Relaxed surfaces of WTi3N6 (Ia-3)

Miller indices refer to the conventional cell with roughly a = 9.5 Å. A slab's termination, or an adsorbate's site, needn't be the most stable one. Unless it was free, the lattice is the bulk crystal's, which may come from another functional.

A (111) slab (96 N, 48 Ti and 16 W atoms), relaxed in r2SCAN with the first 74 atoms held:
160
Lattice="13.399 0 0 6.6995 11.6039 0 0 0 24.986" pbc="T T F"
N 6.347 0.16 10.362
N 10.087 5.417 10.362
N 3.664 6.027 10.362
N 11.567 3.217 10.619
N 18.229 8.408 10.619
N 10.402 11.582 10.619
N 13.085 5.802 10.681
N 15.231 8.43 10.681
N 11.882 8.975 10.681
Ti 8.072 1.142 10.878
Ti 3.652 4.043 10.878
Ti 8.374 6.42 10.878
Ti 15.074 6.42 10.878
Ti 11.422 6.944 10.878
Ti 13.702 9.845 10.878
W 6.7 3.868 11.125
W 13.399 3.868 11.125
W 10.049 9.67 11.125
W 16.749 9.67 11.125
Ti 1.977 0.792 11.372
Ti 5.025 1.316 11.372
Ti 11.724 1.316 11.372
Ti 9.747 3.693 11.372
Ti 5.327 6.594 11.372
Ti 6.397 9.495 11.372
N 13.714 1.934 11.57
N 15.232 4.519 11.632
N 9.697 7.757 11.632
N 8.217 10.365 11.57
N 15.269 10.931 11.632
N 18.267 10.909 11.57
N 9.735 1.709 11.888
N 3.312 2.319 11.888
N 7.052 7.576 11.888
N 6.738 2.137 12.146
N 5.182 4.701 12.146
N 8.18 4.766 12.146
N 11.919 6.838 12.84
N 14.917 6.903 12.84
N 13.361 9.467 12.84
N 13.047 4.028 13.098
N 16.787 9.285 13.098
N 10.364 9.895 13.098
N 1.832 0.694 13.416
N 4.83 0.672 13.354
N 11.882 1.239 13.416
N 10.402 3.846 13.354
N 4.867 7.085 13.354
N 6.385 9.67 13.416
Ti 13.702 2.109 13.614
Ti 14.771 5.01 13.614
Ti 10.352 7.911 13.614
Ti 8.374 10.288 13.614
Ti 15.074 10.288 13.614
Ti 18.121 10.812 13.614
W 3.35 1.934 13.861
W 10.049 1.934 13.861
W 6.7 7.736 13.861
W 13.399 7.736 13.861
Ti 6.397 1.759 14.108
Ti 8.677 4.66 14.108
Ti 5.025 5.184 14.108
Ti 11.724 5.184 14.108
Ti 16.446 7.561 14.108
Ti 12.027 10.462 14.108
N 8.217 2.629 14.305
N 4.868 3.174 14.305
N 7.014 5.802 14.305
N 9.697 0.022 14.367
N 1.87 3.195 14.367
N 8.532 8.387 14.367
N 16.434 5.576 14.624
N 10.011 6.187 14.624
N 13.752 11.444 14.624
N 13.444 1.779 7.401
N 8.218 10.676 7.401
N 18.536 10.753 7.401
N 3.39 1.682 7.695
N 10.247 2.095 7.695
N 6.461 7.827 7.695
N 6.505 1.859 7.799
N 8.537 4.704 7.799
N 5.057 5.041 7.799
N 11.525 4.635 7.917
N 17.021 7.663 7.917
N 11.651 10.909 7.917
W 0 0 8.079
Ti 8.435 2.497 8.224
Ti 4.645 3.05 8.224
Ti 7.019 6.057 8.224
Ti 10.46 0.273 8.36
Ti 1.706 2.409 8.36
Ti 7.933 8.922 8.36
W 6.541 0.11 8.49
Ti 11.977 2.725 8.498
W 10.033 5.61 8.49
W 3.524 5.884 8.49
Ti 18.45 9.009 8.498
Ti 9.771 11.473 8.498
N 14.865 6.426 8.722
N 11.532 7.121 8.722
N 13.8 9.66 8.722
Ti 13.114 5.607 8.763
Ti 15.385 8.553 8.763
Ti 11.698 9.047 8.763
N 8.529 0.638 8.976
N 2.987 3.899 8.976
N 8.582 7.067 8.976
N 13.742 3.75 9.194
N 9.776 9.432 9.194
N 16.68 10.025 9.194
N 1.515 0.86 9.416
N 11.897 0.882 9.416
N 6.687 9.862 9.416
N 5.241 2.957 10.091
N 8.218 3.06 10.091
N 6.64 5.587 10.091
N 13.459 6.017 14.895
N 11.88 8.543 14.895
N 14.858 8.647 14.895
N 13.412 1.742 15.57
N 8.202 10.722 15.57
N 18.583 10.744 15.57
N 3.419 1.578 15.792
N 10.323 2.172 15.792
N 6.357 7.854 15.792
N 11.516 4.536 16.01
N 17.111 7.705 16.01
N 11.57 10.966 16.01
Ti 8.4 2.557 16.223
Ti 4.714 3.05 16.223
Ti 6.984 5.997 16.223
N 6.298 1.944 16.264
N 8.566 4.482 16.264
N 5.234 5.177 16.264
Ti 10.328 0.131 16.488
Ti 1.649 2.594 16.488
W 16.574 5.72 16.496
W 10.065 5.994 16.496
Ti 8.122 8.879 16.488
W 13.557 11.494 16.496
Ti 12.166 2.682 16.626
Ti 18.393 9.195 16.626
Ti 9.639 11.331 16.626
Ti 13.08 5.547 16.763
Ti 15.454 8.554 16.763
Ti 11.663 9.107 16.763
W 0 0 16.907
N 8.448 0.695 17.069
N 3.077 3.941 17.069
N 8.574 6.969 17.069
N 15.042 6.563 17.187
N 11.561 6.9 17.187
N 13.594 9.745 17.187
N 13.637 3.777 17.291
N 9.851 9.509 17.291
N 16.709 9.922 17.291
N 1.563 0.851 17.585
N 11.881 0.928 17.585
N 6.655 9.825 17.585
